Relaxed structures: Cmcm ZrSi2(010) on Fm-3m LiCl(100)

1 cell of ZrSi2(010) on 1 of LiCl(100), with [100] along [011]; the film is strained by −1.9% and −2.4% in the plane and +1.9% along its normal. The learned potential PET-MAD placed the film on the substrate, for up to three pairs of terminations. DFT then relaxed up to 6 Å on each side of the interface, with the rest of the substrate held and the rest of the film rigid, and the same atoms of each slab alone.

The slab of Fm-3m LiCl(100) alone (8 Cl and 8 Li atoms), relaxed in r2SCAN+rVV10:
16
Lattice="3.5939 0 0 0 3.5939 0 0 0 32" pbc="T T F"
Cl 0.003 3.591 7.068
Li 1.8 1.8 7.244
Li 0.009 0.006 9.609
Cl 1.797 1.795 9.675
Cl 0 0 12.193
Li 1.797 1.797 12.193
Li 0 0 14.735
Cl 1.797 1.797 14.735
Cl 0 0 17.276
Li 1.797 1.797 17.276
Li 0 0 19.817
Cl 1.797 1.797 19.817
Cl 0 0 22.335
Li 1.807 1.811 22.413
Li 0.006 0.01 24.751
Cl 1.799 1.8 24.932
